Relaxed point defects in Mo6ZnGa3N2 (R32)

Each is one defect in a periodic cell, named by the atoms that it adds and removes. Nearby atoms may have rearranged, and its site needn't be the most stable one. Unless it was free, the lattice is the bulk crystal's, which may come from another functional.

One N vacancy (Ga12Mo24N7Zn4), relaxed in r2SCAN:
47
Lattice="4.8107 -8.3324 0 4.8107 8.3324 0 4.8107 -2.7775 7.8599" pbc="T T T"
Mo 2.792 -4.835 0
Mo 4.038 0 0
Mo 2.792 4.835 0
Zn 4.811 2.777 0.317
Ga 6.548 1.039 0.754
Ga 2.436 2.142 0.754
Ga 5.448 5.151 0.754
Mo 4.503 -6.805 1.229
Mo 8.453 -1.03 1.229
Mo 1.476 -0.497 1.229
N 7.262 -2.803 1.949
N 3.607 -0.641 1.949
N 8.373 3.445 1.949
Mo 5.623 -4.216 1.977
Mo 3.159 -2.761 1.977
Mo 5.65 -1.355 1.977
Mo 8.304 -4.518 2.645
Mo 4.572 1.118 2.645
Mo 6.368 3.4 2.645
Ga 6.513 -6.598 3.16
Ga 10.272 -2.341 3.16
Ga 7.269 0.607 3.16
Zn 9.621 0 3.632
Mo 7.608 -2.067 3.93
Mo 2.797 -0.71 3.93
N 4.811 2.777 3.93
Mo 8.838 2.777 3.93
Zn 4.811 -2.777 4.227
Ga 6.513 -4.512 4.7
Ga 5.462 -0.436 4.7
Ga 7.269 4.948 4.7
Mo 8.304 -6.592 5.215
Mo 9.382 -3.895 5.215
Mo 6.368 2.155 5.215
N 7.262 -8.307 5.911
N 8.418 -2.136 5.911
Mo 10.461 -1.422 5.883
Mo 7.97 -0.016 5.883
Mo 10.433 1.438 5.883
N 8.373 2.11 5.911
Mo 6.287 -2.28 6.631
Mo 13.264 -1.747 6.631
Mo 9.314 4.028 6.631
Ga 10.258 -7.929 7.106
Ga 7.247 -4.92 7.106
Ga 11.359 -3.816 7.106
Zn 9.621 -5.555 7.543
